Relaxed structures from a DFT study of these cases:
- MoF6 adsorbed on a full inhibitor layer of acetylacetone (enol) (bound by Hacac → C5H7O2* + ½ H2; 2.7 per nm²) on bare W(110)
- the reaction MoF6 → MoF5* + F* at a full inhibitor layer of acetylacetone (enol) (bound by Hacac → C5H7O2* + ½ H2; 2.7 per nm²) on bare W(110)
- the reaction MoF6 → MoF6* (between the inhibitors) at a full inhibitor layer of acetylacetone (enol) (bound by Hacac → C5H7O2* + ½ H2; 2.7 per nm²) on bare W(110)
- the reaction [C5H7O2]* + MoF6 → F* + [C5H7O2]MoF5* at a full inhibitor layer of acetylacetone (enol) (bound by Hacac → C5H7O2* + ½ H2; 2.7 per nm²) on bare W(110)
- MoF6 adsorbed on a full inhibitor layer of acetylacetone (enol) (bound by Hacac → C5H7O2* + ½ H2; 2.7 per nm²), less one molecule per cell, on bare W(110)
- the reaction MoF6 → MoF5* + F* at a full inhibitor layer of acetylacetone (enol) (bound by Hacac → C5H7O2* + ½ H2; 2.7 per nm²), less one molecule per cell, on bare W(110)

They can include metastable forms and reference structures, such as a clean host or a free molecule. Learned potentials proposed many of the starting structures, and made any amorphous part.

A slab (C20F6H28MoO8W84), relaxed in r2SCAN+rVV10 with the first 42 atoms held:
147
Lattice="12.9382 0 0 -5.9863 11.47 0 0 0 27.5" pbc="T T F"
W 3.862 0.273 6
W 11.586 0.819 6
W 6.373 1.365 6
W 1.159 1.912 6
W 8.883 2.458 6
W 3.669 3.004 6
W -1.545 3.55 6
W 6.179 4.096 6
W 0.965 4.643 6
W 8.69 5.189 6
W 3.476 5.735 6
W -1.738 6.281 6
W 5.986 6.827 6
W 0.772 7.374 6
W 8.497 7.92 6
W 3.283 8.466 6
W -1.931 9.012 6
W 5.793 9.558 6
W 0.579 10.104 6
W -4.635 10.651 6
W 3.09 11.197 6
W 0 0 8.235
W 7.724 0.546 8.235
W 2.51 1.092 8.235
W 10.235 1.639 8.235
W 5.021 2.185 8.235
W -0.193 2.731 8.235
W 7.531 3.277 8.235
W 2.317 3.823 8.235
W 10.042 4.37 8.235
W 4.828 4.916 8.235
W -0.386 5.462 8.235
W 7.338 6.008 8.235
W 2.124 6.554 8.235
W -3.09 7.101 8.235
W 4.635 7.647 8.235
W -0.579 8.193 8.235
W 7.145 8.739 8.235
W 1.931 9.285 8.235
W -3.283 9.832 8.235
W 4.441 10.378 8.235
W -0.772 10.924 8.235
W 8.669 5.189 10.449
W 0.754 7.374 10.432
W -1.922 8.993 10.45
W 5.784 9.561 10.441
W 3.102 11.187 10.449
W 3.841 0.275 10.465
W 11.6 0.825 10.452
W 6.364 1.343 10.52
W 1.153 1.896 10.499
W 8.86 2.454 10.463
W 3.656 3.007 10.466
W -1.542 3.526 10.497
W 6.163 4.06 10.496
W 0.946 4.643 10.462
W 3.476 5.713 10.511
W -1.752 6.256 10.463
W 5.981 6.817 10.469
W 8.514 7.92 10.491
W 3.269 8.44 10.459
W 0.597 10.113 10.483
W -4.637 10.629 10.516
W 4.441 10.302 12.53
W 2.506 1.05 12.61
W 7.554 3.257 12.628
W -0.386 5.474 12.613
W 7.357 5.962 12.603
W 2.056 6.566 12.649
W -0.571 8.149 12.571
W -0.825 10.878 12.643
W 7.86 0.513 12.712
W 10.202 1.598 12.66
W -0.137 2.774 12.734
W 2.265 3.798 12.717
W 9.973 4.355 12.682
W 4.913 4.946 12.722
W -3.089 7.088 12.678
W 4.669 7.621 12.674
W 7.043 8.683 12.653
W 1.899 9.276 12.669
W -3.177 9.791 12.731
W 4.958 2.094 12.83
W 6.892 11.381 12.838
O 11.954 1.489 14.124
O 4.1 3.717 14.148
O 7.428 1.888 14.224
O -0.683 4.189 14.248
O -3.746 11.161 14.214
O 4.509 6.377 14.323
O -3.582 8.41 14.282
O 1.508 10.631 14.302
C 2.342 5.299 14.633
C 3.132 6.543 14.642
C 10.663 1.622 14.739
C 6.09 1.834 14.729
C -2.041 4.265 14.704
C 7.99 8.396 14.669
C 0.131 10.653 14.658
C 5.503 0.487 14.798
C 10.195 2.992 14.762
C 2.823 3.916 14.774
C -5.04 11.03 14.808
C 7.388 9.677 14.897
H 7.843 6.28 15.089
H 1.404 5.403 15.175
H 0.067 8.584 15.217
H 9.238 3.064 15.272
H 4.589 0.44 15.386
H 6.475 9.611 15.48
H 4.623 11.102 15.5
H -1.821 6.214 15.589
C 7.616 7.25 15.567
H 3.387 8.449 15.603
C -0.257 9.559 15.608
H 0.719 1.492 15.724
H -1.336 9.528 15.741
C 10.318 0.642 15.809
H 6.194 3.729 15.751
H 6.55 7.272 15.79
C 2.967 7.463 15.82
H 9.236 0.64 15.945
C -2.173 5.215 15.859
C 0.781 0.445 16.006
H 2.902 2.159 16.001
C 6.023 2.673 15.976
C 2.642 3.215 16.074
H 1.913 7.588 16.067
H 9.724 5.3 16.166
H 1.598 3.291 16.378
H 5.065 2.57 16.475
H 8.187 7.296 16.499
H 12.819 0.172 16.551
H 0.208 9.704 16.591
H 1.627 0.296 16.677
H 6.797 2.33 16.672
H -1.593 4.86 16.719
H 3.481 7.048 16.696
H 10.794 0.874 16.767
H 3.251 3.684 16.854
F -2.598 8.132 17.229
F -2.523 10.776 17.305
F -4.756 9.475 17.831
Mo -3.015 9.421 18.529
F -1.259 9.361 19.125
F -3.517 8.078 19.7
F -3.453 10.733 19.759

A slab (C20F6H28MoO8W84), relaxed in r2SCAN+rVV10 with the first 42 atoms held:
147
Lattice="12.9382 0 0 -5.9863 11.47 0 0 0 27.5" pbc="T T F"
W 3.862 0.273 6
W 11.586 0.819 6
W 6.373 1.365 6
W 1.159 1.912 6
W 8.883 2.458 6
W 3.669 3.004 6
W -1.545 3.55 6
W 6.179 4.096 6
W 0.965 4.643 6
W 8.69 5.189 6
W 3.476 5.735 6
W -1.738 6.281 6
W 5.986 6.827 6
W 0.772 7.374 6
W 8.497 7.92 6
W 3.283 8.466 6
W -1.931 9.012 6
W 5.793 9.558 6
W 0.579 10.104 6
W -4.635 10.651 6
W 3.09 11.197 6
W 0 0 8.235
W 7.724 0.546 8.235
W 2.51 1.092 8.235
W 10.235 1.639 8.235
W 5.021 2.185 8.235
W -0.193 2.731 8.235
W 7.531 3.277 8.235
W 2.317 3.823 8.235
W 10.042 4.37 8.235
W 4.828 4.916 8.235
W -0.386 5.462 8.235
W 7.338 6.008 8.235
W 2.124 6.554 8.235
W -3.09 7.101 8.235
W 4.635 7.647 8.235
W -0.579 8.193 8.235
W 7.145 8.739 8.235
W 1.931 9.285 8.235
W -3.283 9.832 8.235
W 4.441 10.378 8.235
W -0.772 10.924 8.235
W 8.669 5.189 10.448
W 0.754 7.374 10.432
W -1.922 8.993 10.45
W 5.784 9.561 10.44
W 3.102 11.187 10.449
W 3.841 0.275 10.465
W 11.602 0.825 10.451
W 6.365 1.343 10.52
W 1.153 1.895 10.498
W 8.86 2.454 10.463
W 3.656 3.007 10.466
W -1.542 3.526 10.497
W 6.163 4.06 10.496
W 0.946 4.643 10.462
W 3.476 5.714 10.511
W -1.752 6.256 10.463
W 5.981 6.818 10.469
W 8.515 7.92 10.492
W 3.268 8.441 10.459
W 0.597 10.113 10.484
W -4.636 10.629 10.517
W 4.442 10.301 12.53
W 2.508 1.049 12.609
W 7.555 3.257 12.627
W -0.385 5.472 12.615
W 7.356 5.961 12.603
W 2.057 6.564 12.649
W -0.57 8.147 12.572
W -0.825 10.879 12.644
W 7.861 0.513 12.713
W 10.203 1.599 12.66
W -0.136 2.773 12.733
W 2.266 3.797 12.716
W 9.975 4.354 12.679
W 4.913 4.946 12.721
W -3.09 7.087 12.677
W 4.669 7.62 12.675
W 7.042 8.684 12.652
W 1.898 9.275 12.669
W -3.177 9.791 12.731
W 4.96 2.093 12.83
W 6.896 11.378 12.838
O 11.957 1.489 14.121
O 4.101 3.717 14.147
O 7.429 1.89 14.224
O -3.746 11.16 14.216
O -0.674 4.188 14.252
O 4.513 6.378 14.325
O -3.583 8.41 14.282
O 1.505 10.632 14.302
C 2.344 5.3 14.634
C 3.135 6.543 14.642
C 10.666 1.623 14.737
C 6.091 1.837 14.73
C -2.034 4.266 14.701
C 7.987 8.395 14.667
C 0.129 10.656 14.658
C 5.503 0.491 14.798
C 10.199 2.994 14.756
C 2.824 3.916 14.774
C -5.039 11.029 14.807
C 7.385 9.678 14.891
H 7.843 6.281 15.096
H 1.406 5.404 15.176
H 0.055 8.587 15.218
H 9.243 3.066 15.268
H 4.589 0.446 15.387
H 6.472 9.612 15.474
H 4.629 11.104 15.502
H -1.81 6.211 15.595
C 7.613 7.252 15.569
H 3.394 8.448 15.602
C -0.263 9.564 15.609
H 0.72 1.49 15.725
H 6.195 3.735 15.745
H -1.342 9.539 15.743
C 10.324 0.644 15.809
H 6.546 7.273 15.787
C 2.969 7.464 15.819
H 9.242 0.64 15.947
C -2.167 5.212 15.859
C 0.78 0.442 16.006
H 2.901 2.155 15.996
C 6.025 2.679 15.974
C 2.642 3.212 16.072
H 1.914 7.596 16.06
H 9.729 5.3 16.163
H 1.599 3.289 16.377
H 12.816 0.17 16.547
H 5.067 2.578 16.474
H 8.181 7.305 16.504
H 0.203 9.706 16.592
H 1.624 0.291 16.68
H 6.8 2.34 16.671
H -1.592 4.85 16.719
H 3.476 7.049 16.697
H 10.8 0.878 16.767
H 3.252 3.676 16.855
F -2.583 8.152 17.236
F -2.52 10.801 17.329
F -4.744 9.481 17.851
Mo -3 9.433 18.543
F -1.239 9.394 19.126
F -3.474 8.077 19.71
F -3.452 10.727 19.785

A slab (C20F6H28MoO8W84, net moment 0.8 μB), relaxed in r2SCAN+rVV10 with the first 42 atoms held:
147
Lattice="12.9382 0 0 -5.9863 11.47 0 0 0 27.5" pbc="T T F"
W 3.862 0.273 6
W 11.586 0.819 6
W 6.373 1.365 6
W 1.159 1.912 6
W 8.883 2.458 6
W 3.669 3.004 6
W -1.545 3.55 6
W 6.179 4.096 6
W 0.965 4.643 6
W 8.69 5.189 6
W 3.476 5.735 6
W -1.738 6.281 6
W 5.986 6.827 6
W 0.772 7.374 6
W 8.497 7.92 6
W 3.283 8.466 6
W -1.931 9.012 6
W 5.793 9.558 6
W 0.579 10.104 6
W -4.635 10.651 6
W 3.09 11.197 6
W 0 0 8.235
W 7.724 0.546 8.235
W 2.51 1.092 8.235
W 10.235 1.639 8.235
W 5.021 2.185 8.235
W -0.193 2.731 8.235
W 7.531 3.277 8.235
W 2.317 3.823 8.235
W 10.042 4.37 8.235
W 4.828 4.916 8.235
W -0.386 5.462 8.235
W 7.338 6.008 8.235
W 2.124 6.554 8.235
W -3.09 7.101 8.235
W 4.635 7.647 8.235
W -0.579 8.193 8.235
W 7.145 8.739 8.235
W 1.931 9.285 8.235
W -3.283 9.832 8.235
W 4.441 10.378 8.235
W -0.772 10.924 8.235
W 8.67 5.189 10.449
W 0.754 7.375 10.432
W -1.922 8.993 10.45
W 5.784 9.561 10.441
W 3.102 11.186 10.449
W 3.841 0.275 10.465
W 11.602 0.826 10.454
W 6.364 1.341 10.521
W 1.152 1.896 10.498
W 8.86 2.453 10.462
W 3.656 3.007 10.466
W -1.543 3.525 10.497
W 6.163 4.06 10.498
W 0.946 4.643 10.462
W 3.476 5.712 10.511
W -1.751 6.256 10.462
W 5.981 6.816 10.469
W 8.514 7.918 10.491
W 3.269 8.439 10.459
W 0.597 10.113 10.484
W -4.637 10.629 10.514
W 4.441 10.3 12.529
W 2.502 1.054 12.607
W 7.554 3.255 12.625
W -0.385 5.476 12.61
W 7.356 5.958 12.607
W -0.57 8.15 12.575
W -0.831 10.876 12.643
W 7.857 0.512 12.713
W 10.199 1.598 12.661
W -0.138 2.773 12.737
W 2.265 3.799 12.717
W 9.974 4.353 12.683
W 4.912 4.944 12.724
W 2.055 6.563 12.651
W -3.088 7.087 12.676
W 4.669 7.622 12.672
W 7.039 8.681 12.651
W 1.901 9.273 12.668
W -3.186 9.796 12.73
W 4.956 2.09 12.835
W 6.897 11.378 12.846
O 11.949 1.49 14.122
O 4.096 3.716 14.147
O 7.409 1.884 14.219
O -0.697 4.188 14.239
O -3.784 11.158 14.204
O 4.501 6.376 14.318
O -3.606 8.408 14.265
O 1.505 10.628 14.297
C 2.337 5.295 14.639
C 3.124 6.539 14.646
C 10.658 1.621 14.741
C 6.075 1.82 14.739
C -2.052 4.263 14.707
C 7.969 8.386 14.667
C 0.13 10.643 14.658
C 5.498 0.471 14.81
C 10.188 2.989 14.766
C 2.818 3.912 14.776
C -5.061 11.015 14.826
C 7.37 9.665 14.909
H 7.825 6.263 15.06
H 1.399 5.397 15.181
H 0.065 8.564 15.182
H 9.231 3.058 15.278
H 4.586 0.416 15.401
H 6.461 9.594 15.495
H 4.624 11.1 15.508
H -1.829 6.212 15.59
C 7.603 7.229 15.552
H 3.385 8.444 15.607
C -0.255 9.534 15.591
H 0.689 1.48 15.733
H -1.331 9.505 15.736
C 10.312 0.64 15.809
H 6.176 3.715 15.76
H 6.539 7.249 15.784
C 2.964 7.458 15.825
H 9.228 0.633 15.937
C -2.178 5.213 15.861
C 0.762 0.434 16.019
H 2.896 2.145 15.989
C 6.012 2.658 15.986
C 2.636 3.201 16.069
H 1.912 7.585 16.075
H 9.721 5.298 16.175
H 1.592 3.275 16.373
H 5.058 2.549 16.49
H 8.183 7.263 16.479
H 12.809 0.154 16.573
H 0.217 9.66 16.574
H 1.616 0.293 16.683
H 6.792 2.319 16.677
H -1.594 4.859 16.719
H 3.48 7.042 16.698
H 10.777 0.882 16.77
H 3.243 3.663 16.855
F -2.593 8.116 17.141
F -2.529 10.797 17.2
F -4.781 9.44 17.751
Mo -3.023 9.417 18.435
F -1.248 9.344 18.98
F -3.509 8.053 19.61
F -3.532 10.739 19.624

A slab (C20F6H28MoO8W84), relaxed in r2SCAN+rVV10 with the first 42 atoms held:
147
Lattice="12.9382 0 0 -5.9863 11.47 0 0 0 27.5" pbc="T T F"
W 3.862 0.273 6
W 11.586 0.819 6
W 6.373 1.365 6
W 1.159 1.912 6
W 8.883 2.458 6
W 3.669 3.004 6
W -1.545 3.55 6
W 6.179 4.096 6
W 0.965 4.643 6
W 8.69 5.189 6
W 3.476 5.735 6
W -1.738 6.281 6
W 5.986 6.827 6
W 0.772 7.374 6
W 8.497 7.92 6
W 3.283 8.466 6
W -1.931 9.012 6
W 5.793 9.558 6
W 0.579 10.104 6
W -4.635 10.651 6
W 3.09 11.197 6
W 0 0 8.235
W 7.724 0.546 8.235
W 2.51 1.092 8.235
W 10.235 1.639 8.235
W 5.021 2.185 8.235
W -0.193 2.731 8.235
W 7.531 3.277 8.235
W 2.317 3.823 8.235
W 10.042 4.37 8.235
W 4.828 4.916 8.235
W -0.386 5.462 8.235
W 7.338 6.008 8.235
W 2.124 6.554 8.235
W -3.09 7.101 8.235
W 4.635 7.647 8.235
W -0.579 8.193 8.235
W 7.145 8.739 8.235
W 1.931 9.285 8.235
W -3.283 9.832 8.235
W 4.441 10.378 8.235
W -0.772 10.924 8.235
W 5.98 6.831 10.446
W 0.753 7.351 10.439
W 3.845 0.282 10.476
W 11.584 0.823 10.459
W 6.378 1.35 10.494
W 1.146 1.888 10.509
W 8.88 2.496 10.459
W 3.655 3.005 10.463
W -1.536 3.557 10.476
W 6.172 4.08 10.462
W 0.951 4.627 10.45
W 8.693 5.194 10.468
W 3.473 5.721 10.49
W -1.743 6.27 10.486
W 8.51 7.939 10.465
W 3.269 8.465 10.451
W -1.911 9.001 10.472
W 5.759 9.579 10.46
W 0.587 10.094 10.483
W -4.626 10.64 10.513
W 3.095 11.2 10.464
W 7.785 0.622 12.647
W 2.507 1.026 12.648
W 10.236 1.69 12.589
W 7.559 3.292 12.638
W 4.916 4.949 12.648
W 7.348 5.99 12.585
W 2.133 6.587 12.625
W 7.063 8.687 12.587
W 1.874 9.269 12.633
W 4.434 10.321 12.644
W 5.011 2.157 12.744
W -0.152 2.677 12.72
W 2.262 3.788 12.687
W -0.349 5.404 12.707
W -3.127 7.074 12.65
W 4.644 7.641 12.69
W -0.584 8.115 12.686
W -3.165 9.81 12.7
W -0.778 10.899 12.711
W 10.023 4.399 12.776
W 6.917 11.391 12.868
O 1.115 10.736 14.047
O 4.084 3.717 14.058
O -3.538 8.444 14.226
O 7.568 1.962 14.29
O 4.773 6.332 14.314
O -3.543 11.171 14.29
O 5.257 11.09 14.416
C 10.147 0.436 14.64
C 2.503 5.436 14.579
C 3.428 6.581 14.614
F -1.078 8.193 14.644
C 8.052 8.388 14.589
C 7.425 9.691 14.618
C 5.404 0.854 14.682
C 6.217 2.085 14.663
C 2.838 4.009 14.729
F -0.1 4.773 14.672
C -4.902 11.056 14.743
C 10.374 1.898 14.786
O -0.273 2.359 14.817
F 10.108 4.653 14.819
C -0.127 10.926 14.765
H 1.621 5.663 15.168
Mo -1.39 6.212 15.201
H 6.49 9.658 15.167
H 4.506 0.951 15.289
H 9.509 2.327 15.282
H 8.034 6.366 15.355
C 11.607 2.231 15.47
H 2.995 10.277 15.485
H 6.435 4.022 15.582
C 7.648 7.359 15.611
H 3.962 8.377 15.65
H 6.56 7.309 15.657
C 3.293 11.296 15.719
C 6.124 3.008 15.85
C 3.302 7.518 15.786
H 8.396 0.429 15.909
H 2.273 7.857 15.9
H 2.896 2.281 15.98
C 2.623 3.335 16.036
F 0.194 6.859 16.046
H 0.282 9.252 16.044
C -0.203 10.224 16.081
C 0.981 0.099 16.152
H 1.241 1.149 16.225
F -2.647 7.156 16.225
H 5.121 3.048 16.259
H 1.564 3.407 16.282
H -1.247 10.057 16.353
H 6.92 11.432 16.525
H 6.801 2.638 16.629
H 8.049 7.613 16.596
H 3.898 11.268 16.633
F -1.412 5.046 16.71
H 3.595 6.999 16.706
H 3.193 3.814 16.84
H -4.331 10.983 16.787
H 0.268 10.839 16.856
C 11.612 2.324 16.954
H -0.375 2.678 17.339
H 10.825 3.009 17.267
H 11.381 1.339 17.374

A slab (C20F6H28MoO8W84, net moment 1.8 μB), relaxed in r2SCAN+rVV10 with the first 42 atoms held:
147
Lattice="12.9382 0 0 -5.9863 11.47 0 0 0 27.5" pbc="T T F"
W 3.862 0.273 6
W 11.586 0.819 6
W 6.373 1.365 6
W 1.159 1.912 6
W 8.883 2.458 6
W 3.669 3.004 6
W -1.545 3.55 6
W 6.179 4.096 6
W 0.965 4.643 6
W 8.69 5.189 6
W 3.476 5.735 6
W -1.738 6.281 6
W 5.986 6.827 6
W 0.772 7.374 6
W 8.497 7.92 6
W 3.283 8.466 6
W -1.931 9.012 6
W 5.793 9.558 6
W 0.579 10.104 6
W -4.635 10.651 6
W 3.09 11.197 6
W 0 0 8.235
W 7.724 0.546 8.235
W 2.51 1.092 8.235
W 10.235 1.639 8.235
W 5.021 2.185 8.235
W -0.193 2.731 8.235
W 7.531 3.277 8.235
W 2.317 3.823 8.235
W 10.042 4.37 8.235
W 4.828 4.916 8.235
W -0.386 5.462 8.235
W 7.338 6.008 8.235
W 2.124 6.554 8.235
W -3.09 7.101 8.235
W 4.635 7.647 8.235
W -0.579 8.193 8.235
W 7.145 8.739 8.235
W 1.931 9.285 8.235
W -3.283 9.832 8.235
W 4.441 10.378 8.235
W -0.772 10.924 8.235
W 0.949 4.638 10.448
W 0.74 7.368 10.445
W 3.267 8.456 10.433
W 3.846 0.277 10.481
W 11.592 0.83 10.46
W 6.373 1.343 10.514
W 1.158 1.902 10.488
W 8.876 2.474 10.456
W 3.656 3.008 10.452
W -1.546 3.549 10.482
W 6.168 4.077 10.46
W 8.697 5.192 10.478
W 3.471 5.724 10.489
W -1.735 6.272 10.481
W 5.987 6.829 10.455
W 8.518 7.934 10.488
W -1.918 8.999 10.478
W 5.771 9.569 10.455
W 0.59 10.105 10.498
W -4.625 10.633 10.5
W 3.104 11.201 10.464
W 2.497 1.016 12.645
W 7.549 3.282 12.643
W 7.309 5.97 12.557
W 2.11 6.586 12.6
W 7.05 8.697 12.627
W 1.918 9.295 12.633
W 4.414 10.311 12.569
W 7.814 0.605 12.69
W 10.199 1.683 12.667
W 4.97 2.183 12.736
W -0.111 2.729 12.674
W 2.272 3.786 12.706
W 9.992 4.327 12.683
W 4.889 4.975 12.67
W -0.359 5.414 12.682
W -3.06 7.096 12.734
W 4.643 7.647 12.684
W -0.587 8.081 12.699
W -3.18 9.805 12.735
W -0.801 10.899 12.741
W 6.983 11.398 12.786
O 11.121 0.113 14.107
O 4.052 3.753 14.08
O 1.071 10.74 14.085
O -3.683 8.471 14.248
O 7.517 1.98 14.291
O 4.651 6.379 14.337
O -3.568 11.18 14.322
F 9.844 5.777 14.444
C 5.353 0.903 14.648
C 2.406 5.432 14.593
C 3.294 6.6 14.626
C 7.901 8.474 14.646
C 7.319 9.816 14.627
C 10.067 0.924 14.671
C 6.171 2.129 14.654
F -0.505 5.049 14.736
F -0.258 8.285 14.704
C -4.937 11.14 14.741
C 10.403 2.378 14.835
O -0.202 2.509 14.762
C 2.795 4.015 14.75
C -0.158 10.985 14.808
H 1.501 5.612 15.167
H 6.377 9.836 15.171
H 4.452 0.997 15.251
H 9.583 2.837 15.387
C -1.241 2.579 15.457
H 7.854 6.497 15.507
Mo -1.409 6.74 15.497
H 3.066 10.673 15.465
H 6.369 4.068 15.576
H 3.687 8.483 15.57
C 9.378 0.194 15.783
C 6.088 3.045 15.845
C 7.576 7.524 15.761
C 3.116 7.571 15.761
H 2.062 7.814 15.896
H 6.505 7.545 15.96
C 0.914 0.246 16.12
H 8.514 0.756 16.131
H 2.935 2.337 16.07
C 2.638 3.385 16.086
H 1.271 1.267 16.162
C -0.224 10.427 16.196
H 5.098 3.06 16.284
H 0.41 9.555 16.315
H 12.809 0.23 16.437
H 1.588 3.448 16.366
F -2.275 8.162 16.435
H -1.241 10.118 16.437
H 10.075 0.07 16.621
H 6.794 2.686 16.603
F -2.224 5.54 16.732
F 0.106 6.824 16.653
H 3.48 7.121 16.693
H 8.135 7.8 16.661
H 3.22 3.915 16.849
H -4.494 11.098 16.817
C -1.152 2.791 16.923
H 0.093 11.198 16.907
H -1.48 3.816 17.129
H -0.139 2.654 17.291
H 11.1 2.125 17.45

A slab (C20F6H28MoO8W84), relaxed in r2SCAN+rVV10 with the first 42 atoms held:
147
Lattice="12.9382 0 0 -5.9863 11.47 0 0 0 27.5" pbc="T T F"
W 3.862 0.273 6
W 11.586 0.819 6
W 6.373 1.365 6
W 1.159 1.912 6
W 8.883 2.458 6
W 3.669 3.004 6
W -1.545 3.55 6
W 6.179 4.096 6
W 0.965 4.643 6
W 8.69 5.189 6
W 3.476 5.735 6
W -1.738 6.281 6
W 5.986 6.827 6
W 0.772 7.374 6
W 8.497 7.92 6
W 3.283 8.466 6
W -1.931 9.012 6
W 5.793 9.558 6
W 0.579 10.104 6
W -4.635 10.651 6
W 3.09 11.197 6
W 0 0 8.235
W 7.724 0.546 8.235
W 2.51 1.092 8.235
W 10.235 1.639 8.235
W 5.021 2.185 8.235
W -0.193 2.731 8.235
W 7.531 3.277 8.235
W 2.317 3.823 8.235
W 10.042 4.37 8.235
W 4.828 4.916 8.235
W -0.386 5.462 8.235
W 7.338 6.008 8.235
W 2.124 6.554 8.235
W -3.09 7.101 8.235
W 4.635 7.647 8.235
W -0.579 8.193 8.235
W 7.145 8.739 8.235
W 1.931 9.285 8.235
W -3.283 9.832 8.235
W 4.441 10.378 8.235
W -0.772 10.924 8.235
W 0.964 4.622 10.432
W 5.985 6.836 10.449
W 0.747 7.357 10.448
W 3.266 8.467 10.445
W 3.846 0.28 10.48
W 11.576 0.825 10.456
W 6.382 1.358 10.51
W 1.146 1.889 10.493
W 8.879 2.489 10.468
W 3.661 2.998 10.456
W -1.544 3.554 10.472
W 6.18 4.086 10.493
W 8.688 5.191 10.498
W 3.476 5.72 10.475
W -1.74 6.274 10.459
W 8.499 7.941 10.461
W -1.913 8.998 10.476
W 5.756 9.578 10.453
W 0.586 10.097 10.493
W -4.627 10.639 10.503
W 3.092 11.203 10.466
W 10.229 1.678 12.607
W 4.834 4.961 12.59
W -0.305 5.37 12.63
W 7.388 6.019 12.64
W 2.158 6.585 12.612
W 7.056 8.683 12.585
W 1.887 9.256 12.632
W 4.422 10.316 12.634
W 7.783 0.641 12.678
W 2.499 1.019 12.655
W 5.009 2.149 12.746
W -0.16 2.669 12.71
W 7.55 3.253 12.732
W 2.265 3.762 12.686
W 10.114 4.416 12.739
W -3.103 7.083 12.665
W 4.647 7.647 12.687
W -0.585 8.044 12.743
W -3.164 9.809 12.701
W -0.778 10.858 12.719
W 6.918 11.408 12.811
O 4.052 3.724 14.035
O 1.138 10.716 14.06
O -3.624 8.486 14.211
F 7.338 4.743 14.296
O 4.792 6.315 14.294
O -3.502 11.208 14.317
O 7.539 1.916 14.37
O 5.241 11.109 14.386
C 7.396 9.816 14.531
C 5.366 0.803 14.63
C 2.512 5.46 14.607
C 3.452 6.583 14.611
C 7.962 8.473 14.596
C 10.157 0.455 14.675
C 6.177 2.046 14.7
C 2.821 4.026 14.732
F -0.09 4.987 14.662
C -4.875 11.145 14.704
C 10.375 1.898 14.827
O -0.29 2.498 14.791
Mo -1.646 6.194 14.826
C -0.115 10.889 14.76
F 10.235 4.451 14.897
F -0.586 7.908 14.895
H 6.466 9.825 15.086
H 4.459 0.869 15.229
H 1.64 5.692 15.209
H 9.497 2.313 15.312
C 11.585 2.394 15.448
H 3.007 10.285 15.497
H 7.692 6.575 15.643
H 3.97 8.419 15.595
H 5.94 3.943 15.766
F -3.065 6.868 15.839
C 3.344 7.541 15.768
C 7.487 7.636 15.755
H 6.406 7.77 15.822
C 3.317 11.294 15.752
H 2.31 7.862 15.906
H 8.429 0.428 15.973
H 2.896 2.296 15.975
C 6.004 2.873 15.957
C 2.638 3.352 16.044
C 0.938 0.204 16.101
C -0.181 10.255 16.112
H 1.231 1.245 16.178
H 0.404 9.342 16.151
H 1.588 3.438 16.329
H 12.835 0.111 16.411
H -1.212 9.998 16.357
H 5.121 2.56 16.507
H 6.879 2.702 16.591
F -0.949 5.969 16.674
H 3.685 7.051 16.689
H 7.951 7.973 16.686
H 3.944 11.244 16.652
H 3.247 3.822 16.824
H -4.434 11.073 16.784
C -1.333 2.809 16.878
H -1.106 3.88 16.942
H 0.195 10.955 16.867
H -0.535 2.274 17.399
H 10.653 2.615 17.368
